Relaxed structures: Hf(0001) on LaScO3(010) (orthorhombic perovskite structure)

The metal film is strained to fit the substrate, and the learned potential PET-MAD placed it. DFT then relaxed the substrate's upper half and the film's two nearest planes, with the rest of the film rigid.

The substrate's slab alone (32 La, 96 O and 32 Sc atoms), relaxed in r2SCAN+rVV10:
160
Lattice="5.6646 0 0 0 23.103 0 0 0 36.5717" pbc="T T F"
Sc 2.74 2.979 5.5
Sc 2.74 8.755 5.5
Sc 2.74 14.53 5.5
Sc 2.74 20.306 5.5
O 1.393 1.767 5.837
O 1.393 7.543 5.837
O 1.393 13.319 5.837
O 1.393 19.094 5.837
O 1.782 4.508 5.894
O 1.782 10.283 5.894
O 1.782 16.059 5.894
O 1.782 21.835 5.894
O 3.546 2.675 7.278
O 3.546 8.45 7.278
O 3.546 14.226 7.278
O 3.546 20.002 7.278
La 2.696 0.259 7.429
La 0.179 3.242 7.424
La 2.696 6.034 7.429
La 0.179 9.017 7.424
La 2.696 11.81 7.429
La 0.179 14.793 7.424
La 2.696 17.586 7.429
La 0.179 20.569 7.424
O 4.959 5.476 7.501
O 4.959 11.252 7.501
O 4.959 17.028 7.501
O 4.959 22.804 7.501
O 1.191 1.709 8.992
O 1.659 4.567 9.017
O 1.191 7.485 8.992
O 1.659 10.343 9.017
O 1.191 13.261 8.992
O 1.659 16.119 9.017
O 1.191 19.037 8.992
O 1.659 21.894 9.017
Sc 5.61 0.015 9.402
Sc 5.61 5.791 9.402
Sc 5.61 11.566 9.402
Sc 5.61 17.342 9.402
Sc 2.867 2.889 9.463
Sc 2.867 8.665 9.463
Sc 2.867 14.441 9.463
Sc 2.867 20.216 9.463
O 3.99 1.208 9.883
O 4.49 4.072 9.923
O 3.99 6.984 9.883
O 4.49 9.847 9.923
O 3.99 12.759 9.883
O 4.49 15.623 9.923
O 3.99 18.535 9.883
O 4.49 21.399 9.923
O 2.289 3.058 11.447
O 2.289 8.834 11.447
O 2.289 14.61 11.447
O 2.289 20.385 11.447
O 0.55 0.185 11.461
La 5.61 2.636 11.471
La 2.88 5.53 11.47
O 0.55 5.961 11.461
La 5.61 8.411 11.471
La 2.88 11.305 11.47
O 0.55 11.737 11.461
La 5.61 14.187 11.471
La 2.88 17.081 11.47
O 0.55 17.512 11.461
La 5.61 19.963 11.471
La 2.88 22.857 11.47
O 3.99 1.18 13.063
O 4.507 4.068 13.063
O 3.99 6.956 13.063
O 4.507 9.844 13.063
O 3.99 12.732 13.063
O 4.507 15.619 13.063
O 3.99 18.507 13.063
O 4.507 21.395 13.063
Sc 0 0 13.481
Sc 2.832 2.888 13.481
Sc 0 5.776 13.481
Sc 2.832 8.664 13.481
Sc 0 11.552 13.481
Sc 2.832 14.439 13.481
Sc 0 17.327 13.481
Sc 2.832 20.215 13.481
O 1.153 1.713 13.89
O 1.678 4.601 13.873
O 1.153 7.489 13.89
O 1.678 10.376 13.873
O 1.153 13.264 13.89
O 1.678 16.152 13.873
O 1.153 19.04 13.89
O 1.678 21.928 13.873
La 2.777 0.25 15.483
O 3.38 2.701 15.498
La 0.045 3.132 15.487
O 5.122 5.603 15.512
La 2.777 6.025 15.483
O 3.38 8.477 15.498
La 0.045 8.907 15.487
O 5.122 11.379 15.512
La 2.777 11.801 15.483
O 3.38 14.253 15.498
La 0.045 14.683 15.487
O 5.122 17.155 15.512
La 2.777 17.577 15.483
O 3.38 20.028 15.498
La 0.045 20.459 15.487
O 5.122 22.93 15.512
O 1.657 4.589 17.029
O 1.657 10.365 17.029
O 1.657 16.141 17.029
O 1.657 21.916 17.029
O 1.157 1.677 17.072
O 1.157 7.453 17.072
O 1.157 13.229 17.072
O 1.157 19.005 17.072
Sc 0.034 5.772 17.495
Sc 0.034 11.548 17.495
Sc 0.034 17.324 17.495
Sc 0.034 23.1 17.495
Sc 2.776 2.871 17.555
Sc 2.776 8.647 17.555
Sc 2.776 14.423 17.555
Sc 2.776 20.198 17.555
O 4.49 4.096 17.941
O 4.49 9.871 17.941
O 4.49 15.647 17.941
O 4.49 21.423 17.941
O 4.023 1.177 17.966
O 4.023 6.953 17.966
O 4.023 12.729 17.966
O 4.023 18.505 17.966
La 5.526 2.628 19.528
O 2.125 3.187 19.455
La 3.012 5.421 19.533
La 5.526 8.404 19.528
O 2.125 8.962 19.455
La 3.012 11.197 19.533
La 5.526 14.18 19.528
O 2.125 14.738 19.455
La 3.012 16.972 19.533
La 5.526 19.955 19.528
O 2.125 20.514 19.455
La 3.012 22.748 19.533
O 0.714 0.211 19.678
O 0.714 5.987 19.678
O 0.714 11.763 19.678
O 0.714 17.538 19.678
O 4.227 1.119 21.12
O 4.613 4.155 21.062
O 4.227 6.895 21.12
O 4.613 9.931 21.062
O 4.227 12.671 21.12
O 4.613 15.706 21.062
O 4.227 18.447 21.12
O 4.613 21.482 21.062
Sc 5.573 5.682 21.456
Sc 5.573 11.458 21.456
Sc 5.573 17.234 21.456
Sc 5.573 23.01 21.456

The strained film alone (56 Hf atoms), relaxed in r2SCAN+rVV10:
56
Lattice="5.6646 0 0 0 23.103 0 0 0 36.5717" pbc="T T F"
Hf 2.717 1.282 23.882
Hf 5.55 2.933 23.882
Hf 2.717 4.583 23.882
Hf 5.55 6.233 23.882
Hf 2.717 7.883 23.882
Hf 5.55 9.534 23.882
Hf 2.717 11.184 23.882
Hf 5.55 12.834 23.882
Hf 2.717 14.484 23.882
Hf 5.55 16.134 23.882
Hf 2.717 17.785 23.882
Hf 5.55 19.435 23.882
Hf 2.717 21.085 23.882
Hf 5.55 22.735 23.882
Hf 0.813 1.283 26.202
Hf 3.645 2.933 26.202
Hf 0.813 4.583 26.202
Hf 3.645 6.233 26.202
Hf 0.813 7.884 26.202
Hf 3.645 9.534 26.202
Hf 0.813 11.184 26.202
Hf 3.645 12.834 26.202
Hf 0.813 14.485 26.202
Hf 3.645 16.135 26.202
Hf 0.813 17.785 26.202
Hf 3.645 19.435 26.202
Hf 0.813 21.085 26.202
Hf 3.645 22.736 26.202
Hf 2.719 1.285 28.774
Hf 5.551 2.935 28.774
Hf 2.719 4.585 28.774
Hf 5.551 6.235 28.774
Hf 2.719 7.886 28.774
Hf 5.551 9.536 28.774
Hf 2.719 11.186 28.774
Hf 5.551 12.836 28.774
Hf 2.719 14.487 28.774
Hf 5.551 16.137 28.774
Hf 2.719 17.787 28.774
Hf 5.551 19.437 28.774
Hf 2.719 21.087 28.774
Hf 5.551 22.738 28.774
Hf 0.83 1.285 31.287
Hf 3.663 2.935 31.287
Hf 0.83 4.585 31.287
Hf 3.663 6.235 31.287
Hf 0.83 7.886 31.287
Hf 3.663 9.536 31.287
Hf 0.83 11.186 31.287
Hf 3.663 12.836 31.287
Hf 0.83 14.486 31.287
Hf 3.663 16.137 31.287
Hf 0.83 17.787 31.287
Hf 3.663 19.437 31.287
Hf 0.83 21.087 31.287
Hf 3.663 22.738 31.287
